Relaxed structures from a DFT study of the etch step (*Si)(*SiH)2Si(OH) + H2O(g) → (*Si)(*SiH)Si(OH)2 + *SiH2 (H2O breaking the Si-Si chain bond) on Si(110), with one H on each top Si atom

They can include metastable forms, forms that only their symmetry keeps from distorting, and reference structures, such as a clean host or a free molecule. Many lattices were held, and may come from another functional. Learned potentials proposed many of the starting structures, and made any amorphous part.

A slab (26 H, 2 O and 60 Si atoms), relaxed in r2SCAN+rVV10 with the first 24 atoms held:
88
Lattice="11.531 0 0 0 10.8715 0 0 0 27.5" pbc="T T F"
H 0 0.874 6
H 3.844 0.874 6
H 7.687 0.874 6
H 1.922 3.203 6
H 5.766 3.203 6
H 9.609 3.203 6
H 0 6.309 6
H 3.844 6.309 6
H 7.687 6.309 6
H 1.922 8.639 6
H 5.766 8.639 6
H 9.609 8.639 6
Si 0 0 7.214
Si 3.844 0 7.214
Si 7.687 0 7.214
Si 1.922 4.077 7.214
Si 5.766 4.077 7.214
Si 9.609 4.077 7.214
Si 0 5.436 7.214
Si 3.844 5.436 7.214
Si 7.687 5.436 7.214
Si 1.922 9.513 7.214
Si 5.766 9.513 7.214
Si 9.609 9.513 7.214
Si 0 1.361 9.125
Si 3.844 1.36 9.127
Si 7.687 1.359 9.127
Si 1.923 2.717 9.126
Si 5.766 2.717 9.125
Si 9.608 2.718 9.127
Si 0.001 6.795 9.126
Si 3.844 6.797 9.124
Si 7.688 6.797 9.124
Si 1.921 8.153 9.125
Si 5.766 8.154 9.126
Si 9.611 8.153 9.125
Si 0 0.002 11.042
Si 3.842 0 11.045
Si 7.69 0 11.045
Si 1.923 4.077 11.044
Si 5.766 4.08 11.042
Si 9.609 4.077 11.045
Si 0.001 5.433 11.042
Si 3.844 5.437 11.04
Si 7.687 5.437 11.04
Si 1.92 9.515 11.04
Si 5.766 9.518 11.041
Si 9.611 9.514 11.04
Si 0 1.36 12.961
Si 3.844 1.356 12.964
Si 7.689 1.357 12.966
Si 1.923 2.716 12.96
Si 5.765 2.712 12.955
Si 9.609 2.718 12.963
Si 0.002 6.793 12.957
Si 3.845 6.804 12.951
Si 7.685 6.806 12.951
Si 1.92 8.155 12.955
Si 5.765 8.164 12.963
Si 9.614 8.153 12.955
Si 3.85 5.423 14.847
Si 7.679 5.417 14.842
Si 1.923 4.087 14.866
Si 5.761 4.053 14.878
Si 9.61 4.088 14.871
Si 0.002 5.428 14.868
Si 1.925 9.52 14.862
Si 5.768 9.531 14.873
Si 9.61 9.517 14.862
Si 0.001 10.858 14.865
Si 3.841 10.867 14.879
Si 7.695 10.866 14.879
H 0 0.855 16.081
H 3.822 0.86 16.094
H 7.714 0.856 16.096
H 1.929 3.223 16.086
H 9.605 3.223 16.09
H 0.008 6.3 16.083
H 3.836 6.296 16.068
H 7.692 6.296 16.064
H 1.917 8.647 16.076
H 5.768 8.649 16.082
H 9.618 8.642 16.074
O 5.76 3.035 16.183
H 5.803 3.53 17.023
H 6.589 5.658 17.646
H 5.104 5.615 17.986
O 5.92 5.11 18.079

A slab (26 H, 2 O and 60 Si atoms), relaxed in r2SCAN+rVV10 with the first 24 atoms held:
88
Lattice="11.531 0 0 0 10.8715 0 0 0 27.5" pbc="T T F"
H 0 0.874 6
H 3.844 0.874 6
H 7.687 0.874 6
H 1.922 3.203 6
H 5.766 3.203 6
H 9.609 3.203 6
H 0 6.309 6
H 3.844 6.309 6
H 7.687 6.309 6
H 1.922 8.639 6
H 5.766 8.639 6
H 9.609 8.639 6
Si 0 0 7.214
Si 3.844 0 7.214
Si 7.687 0 7.214
Si 1.922 4.077 7.214
Si 5.766 4.077 7.214
Si 9.609 4.077 7.214
Si 0 5.436 7.214
Si 3.844 5.436 7.214
Si 7.687 5.436 7.214
Si 1.922 9.513 7.214
Si 5.766 9.513 7.214
Si 9.609 9.513 7.214
Si 0 1.359 9.126
Si 3.845 1.358 9.127
Si 7.687 1.359 9.127
Si 1.923 2.716 9.126
Si 5.765 2.717 9.124
Si 9.609 2.715 9.123
Si 0.001 6.796 9.124
Si 3.844 6.797 9.124
Si 7.687 6.797 9.126
Si 1.923 8.154 9.125
Si 5.766 8.154 9.126
Si 9.609 8.153 9.125
Si 3.846 0.002 11.048
Si 7.687 0.001 11.047
Si 1.924 4.076 11.043
Si 5.763 4.079 11.039
Si 9.608 4.079 11.037
Si 0.002 5.433 11.038
Si 3.844 5.437 11.04
Si 7.684 5.434 11.041
Si 1.924 9.515 11.04
Si 5.767 9.513 11.046
Si 9.608 9.512 11.043
Si 0 10.87 11.043
Si 9.61 2.71 12.947
Si 0.004 6.798 12.95
Si 0.005 1.359 12.96
Si 3.849 1.361 12.967
Si 7.68 1.364 12.964
Si 1.926 2.719 12.963
Si 5.764 2.732 12.965
Si 3.846 6.795 12.958
Si 7.682 6.785 12.964
Si 9.607 8.143 12.955
Si 1.924 8.154 12.954
Si 5.766 8.154 12.967
Si 9.622 4.103 14.834
Si 1.93 4.09 14.87
Si 5.753 4.057 14.911
Si 0.014 5.436 14.859
Si 3.851 5.433 14.87
Si 7.675 5.416 14.881
Si 1.925 9.516 14.863
Si 5.762 9.526 14.876
Si 9.609 9.512 14.859
Si -0.001 10.854 14.862
Si 3.839 10.867 14.879
Si 7.691 10.858 14.867
H 9.682 3.205 16.04
H 7.716 0.847 16.091
H 11.522 0.849 16.082
H 3.82 0.855 16.097
H 1.912 3.222 16.086
H 3.832 6.311 16.081
H 7.714 6.296 16.09
H 11.524 6.303 16.076
H 1.916 8.642 16.076
H 9.613 8.64 16.074
H 5.771 8.652 16.089
O 5.675 3.054 16.213
H 6.389 3.106 16.886
H 8.521 3.172 17.396
O 7.747 3.181 17.979
H 7.82 2.373 18.497

A slab (26 H, 2 O and 60 Si atoms), relaxed in r2SCAN+rVV10 with the first 24 atoms held:
88
Lattice="11.531 0 0 0 10.8715 0 0 0 27.5" pbc="T T F"
H 0 0.874 6
H 3.844 0.874 6
H 7.687 0.874 6
H 1.922 3.203 6
H 5.766 3.203 6
H 9.609 3.203 6
H 0 6.309 6
H 3.844 6.309 6
H 7.687 6.309 6
H 1.922 8.639 6
H 5.766 8.639 6
H 9.609 8.639 6
Si 0 0 7.214
Si 3.844 0 7.214
Si 7.687 0 7.214
Si 1.922 4.077 7.214
Si 5.766 4.077 7.214
Si 9.609 4.077 7.214
Si 0 5.436 7.214
Si 3.844 5.436 7.214
Si 7.687 5.436 7.214
Si 1.922 9.513 7.214
Si 5.766 9.513 7.214
Si 9.609 9.513 7.214
Si 3.844 1.359 9.125
Si 7.689 1.358 9.127
Si 11.529 1.358 9.127
Si 1.921 2.716 9.126
Si 5.766 2.715 9.122
Si 9.609 2.718 9.125
Si 0 6.796 9.126
Si 3.843 6.799 9.123
Si 7.688 6.797 9.126
Si 1.921 8.155 9.126
Si 5.767 8.154 9.125
Si 9.61 8.154 9.127
Si 7.69 -0.001 11.046
Si 1.921 4.08 11.04
Si 5.765 4.085 11.031
Si 9.61 4.079 11.04
Si -0.001 5.439 11.044
Si 3.842 5.439 11.039
Si 7.689 5.437 11.043
Si 1.919 9.514 11.043
Si 5.77 9.51 11.046
Si 9.607 9.505 11.05
Si 3.846 10.867 11.04
Si 11.527 10.87 11.045
Si 3.847 1.371 12.945
Si 5.772 2.729 12.947
Si 7.692 1.366 12.958
Si 11.528 1.364 12.959
Si 1.92 2.722 12.957
Si 9.61 2.73 12.961
Si -0.001 6.79 12.969
Si 3.844 6.8 12.955
Si 7.682 6.769 12.98
Si 5.772 8.147 12.965
Si 9.603 8.14 12.969
Si 1.92 8.154 12.96
Si 3.848 10.859 14.841
Si 7.697 0 14.87
Si 1.921 4.089 14.866
Si 5.756 4.077 14.874
Si 9.612 4.069 14.892
Si 3.842 5.433 14.861
Si 7.689 5.411 14.913
Si 11.525 5.421 14.878
Si 1.919 9.525 14.867
Si 5.777 9.527 14.865
Si 9.61 9.519 14.87
Si 11.529 10.866 14.867
H 0.003 0.862 16.083
H 3.85 0.863 16.065
H 7.696 0.867 16.087
H 1.936 3.211 16.077
H 9.646 3.168 16.077
H 0.005 6.296 16.088
H 3.847 6.299 16.081
H 7.683 6.319 16.096
H 1.936 8.662 16.087
H 5.759 8.672 16.089
H 9.609 8.656 16.09
H 5.116 2.375 16.249
O 5.759 3.095 16.236
H 7.06 3.455 17.529
O 7.827 3.825 17.996
H 7.467 4.171 18.817

A slab (26 H, 2 O and 60 Si atoms), relaxed in r2SCAN+rVV10 with the first 24 atoms held:
88
Lattice="11.531 0 0 0 10.8715 0 0 0 27.5" pbc="T T F"
H 0 0.874 6
H 3.844 0.874 6
H 7.687 0.874 6
H 1.922 3.203 6
H 5.766 3.203 6
H 9.609 3.203 6
H 0 6.309 6
H 3.844 6.309 6
H 7.687 6.309 6
H 1.922 8.639 6
H 5.766 8.639 6
H 9.609 8.639 6
Si 0 0 7.214
Si 3.844 0 7.214
Si 7.687 0 7.214
Si 1.922 4.077 7.214
Si 5.766 4.077 7.214
Si 9.609 4.077 7.214
Si 0 5.436 7.214
Si 3.844 5.436 7.214
Si 7.687 5.436 7.214
Si 1.922 9.513 7.214
Si 5.766 9.513 7.214
Si 9.609 9.513 7.214
Si -0.001 1.359 9.126
Si 3.843 1.36 9.125
Si 7.688 1.359 9.127
Si 1.921 2.717 9.126
Si 5.766 2.715 9.122
Si 9.61 2.718 9.127
Si 0 6.795 9.126
Si 3.843 6.798 9.124
Si 7.689 6.797 9.124
Si 1.921 8.155 9.127
Si 5.766 8.154 9.125
Si 9.61 8.154 9.126
Si 7.689 0 11.046
Si 11.528 0 11.045
Si 1.921 4.078 11.042
Si 5.764 4.084 11.032
Si 9.609 4.077 11.044
Si 0 5.436 11.044
Si 3.841 5.438 11.039
Si 7.688 5.435 11.039
Si 1.92 9.515 11.044
Si 5.769 9.512 11.044
Si 9.608 9.509 11.047
Si 3.845 10.869 11.04
Si 3.849 1.369 12.95
Si 7.689 1.362 12.963
Si 11.53 1.362 12.962
Si 1.921 2.72 12.96
Si 5.771 2.729 12.95
Si 9.608 2.723 12.967
Si 0 6.791 12.966
Si 3.844 6.796 12.957
Si 7.682 6.779 12.965
Si 5.768 8.149 12.96
Si 9.605 8.142 12.963
Si 1.921 8.153 12.961
Si 3.851 10.854 14.846
Si 1.924 4.09 14.867
Si 5.764 4.083 14.875
Si 9.604 4.084 14.883
Si 3.845 5.436 14.87
Si 7.685 5.431 14.895
Si 11.528 5.423 14.876
Si 1.92 9.523 14.87
Si 5.776 9.515 14.869
Si 9.61 9.513 14.868
Si 7.694 10.861 14.87
Si 11.528 10.862 14.868
H 3.854 0.861 16.067
H 7.696 0.854 16.088
H 11.525 0.859 16.085
H 1.932 3.212 16.078
H 9.616 3.203 16.089
H 0.005 6.299 16.086
H 3.839 6.308 16.083
H 7.689 6.33 16.083
H 9.612 8.648 16.087
H 1.934 8.657 16.088
H 5.761 8.651 16.087
O 5.803 3.102 16.235
H 5.168 2.375 16.255
H 6.245 4.162 17.782
O 6.518 4.955 18.268
H 6.341 4.755 19.191

A slab (26 H, 2 O and 60 Si atoms), relaxed in r2SCAN+rVV10 with the first 24 atoms held:
88
Lattice="11.531 0 0 0 10.8715 0 0 0 27.5" pbc="T T F"
H 0 0.874 6
H 3.844 0.874 6
H 7.687 0.874 6
H 1.922 3.203 6
H 5.766 3.203 6
H 9.609 3.203 6
H 0 6.309 6
H 3.844 6.309 6
H 7.687 6.309 6
H 1.922 8.639 6
H 5.766 8.639 6
H 9.609 8.639 6
Si 0 0 7.214
Si 3.844 0 7.214
Si 7.687 0 7.214
Si 1.922 4.077 7.214
Si 5.766 4.077 7.214
Si 9.609 4.077 7.214
Si 0 5.436 7.214
Si 3.844 5.436 7.214
Si 7.687 5.436 7.214
Si 1.922 9.513 7.214
Si 5.766 9.513 7.214
Si 9.609 9.513 7.214
Si 0 1.36 9.125
Si 3.844 1.359 9.127
Si 7.687 1.359 9.127
Si 1.923 2.717 9.126
Si 5.765 2.717 9.124
Si 9.608 2.716 9.124
Si 0 6.796 9.125
Si 3.843 6.797 9.124
Si 7.686 6.797 9.126
Si 1.921 8.153 9.125
Si 5.765 8.154 9.126
Si 9.609 8.153 9.126
Si 3.844 0 11.047
Si 7.687 -0.001 11.045
Si 1.923 4.078 11.043
Si 5.763 4.08 11.038
Si 9.608 4.079 11.038
Si 0.001 5.434 11.041
Si 3.844 5.438 11.04
Si 7.684 5.436 11.042
Si 1.923 9.514 11.04
Si 5.766 9.513 11.045
Si 9.608 9.512 11.043
Si 0 10.87 11.041
Si 9.609 2.707 12.945
Si 0.005 1.359 12.957
Si 3.846 1.359 12.966
Si 7.679 1.362 12.962
Si 1.925 2.719 12.961
Si 5.762 2.727 12.958
Si 0.002 6.798 12.955
Si 3.846 6.797 12.959
Si 7.682 6.793 12.963
Si 9.608 8.149 12.959
Si 1.923 8.153 12.955
Si 5.765 8.159 12.969
Si 9.618 4.094 14.835
Si 1.929 4.088 14.869
Si 5.752 4.05 14.901
Si 0.009 5.429 14.861
Si 3.851 5.43 14.867
Si 7.674 5.411 14.867
Si 1.925 9.518 14.862
Si 5.764 9.531 14.878
Si 9.608 9.522 14.862
Si 0.002 10.859 14.862
Si 3.839 10.869 14.881
Si 7.69 10.867 14.872
H 9.66 3.203 16.046
H 0.002 0.856 16.079
H 3.818 0.86 16.097
H 7.714 0.86 16.09
H 1.92 3.219 16.084
H 3.84 6.302 16.083
H 7.712 6.283 16.087
H 11.514 6.289 16.084
H 1.915 8.644 16.075
H 5.771 8.653 16.088
H 9.611 8.656 16.081
O 5.7 3.039 16.2
H 6.348 3.206 16.918
H 8.467 3.352 17.492
O 7.68 3.585 18.004
H 7.767 4.531 18.163

A slab (26 H, 2 O and 60 Si atoms), relaxed in r2SCAN+rVV10 with the first 24 atoms held:
88
Lattice="11.531 0 0 0 10.8715 0 0 0 27.5" pbc="T T F"
H 0 0.874 6
H 3.844 0.874 6
H 7.687 0.874 6
H 1.922 3.203 6
H 5.766 3.203 6
H 9.609 3.203 6
H 0 6.309 6
H 3.844 6.309 6
H 7.687 6.309 6
H 1.922 8.639 6
H 5.766 8.639 6
H 9.609 8.639 6
Si 0 0 7.214
Si 3.844 0 7.214
Si 7.687 0 7.214
Si 1.922 4.077 7.214
Si 5.766 4.077 7.214
Si 9.609 4.077 7.214
Si 0 5.436 7.214
Si 3.844 5.436 7.214
Si 7.687 5.436 7.214
Si 1.922 9.513 7.214
Si 5.766 9.513 7.214
Si 9.609 9.513 7.214
Si 0.018 1.373 9.113
Si 3.847 1.361 9.136
Si 7.677 1.366 9.121
Si 1.933 2.725 9.127
Si 9.609 2.703 9.114
Si -0.001 6.792 9.12
Si 3.845 6.786 9.136
Si 7.679 6.793 9.121
Si 1.923 8.148 9.122
Si 5.758 8.154 9.123
Si 9.608 8.153 9.122
Si 5.764 2.729 9.155
Si 0.023 0.033 11.032
Si 7.672 0.018 11.04
Si 9.605 4.055 11.026
Si 7.691 5.411 11.022
Si 11.526 5.406 11.016
Si 1.925 9.509 11.034
Si 5.749 9.529 11.027
Si 9.625 9.583 10.987
Si 3.829 0.013 11.067
Si 1.928 4.058 11.063
Si 5.76 4.055 11.122
Si 3.847 5.415 11.055
Si 7.763 6.898 12.818
Si 11.51 6.804 12.884
Si 1.931 8.089 12.908
Si 5.783 8.134 12.905
Si 9.662 8.242 12.876
Si 3.82 1.321 13.037
Si 7.662 1.344 12.986
Si 11.528 1.38 12.966
Si 1.917 2.734 13.016
Si 9.577 2.712 12.958
Si 3.878 6.748 12.98
Si 5.743 2.7 13.084
Si 9.566 4.146 14.815
Si 11.473 5.497 14.81
Si 7.923 5.814 14.842
Si 1.872 9.407 14.818
Si 5.796 9.429 14.839
Si 9.636 9.527 14.842
Si 0.026 10.854 14.846
Si 1.834 4.153 14.9
Si 3.82 10.673 14.865
Si 7.686 10.818 14.872
Si 3.805 5.446 14.952
H 6.513 5.42 15.129
Si 5.282 3.616 15.263
H 8.28 6.758 15.938
O 4.114 2.69 15.975
H 11.425 6.379 16.016
H 1.823 8.541 16.034
H 5.821 8.53 16.034
H 9.681 8.633 16.034
H 0.072 0.825 16.08
H 7.666 0.797 16.1
H 1.646 3.342 16.132
H 9.505 3.34 16.078
H 3.783 6.371 16.125
H 3.757 0.368 16.239
H 7.374 3.59 16.202
O 6.458 3.371 16.397
H 4.442 1.989 16.548
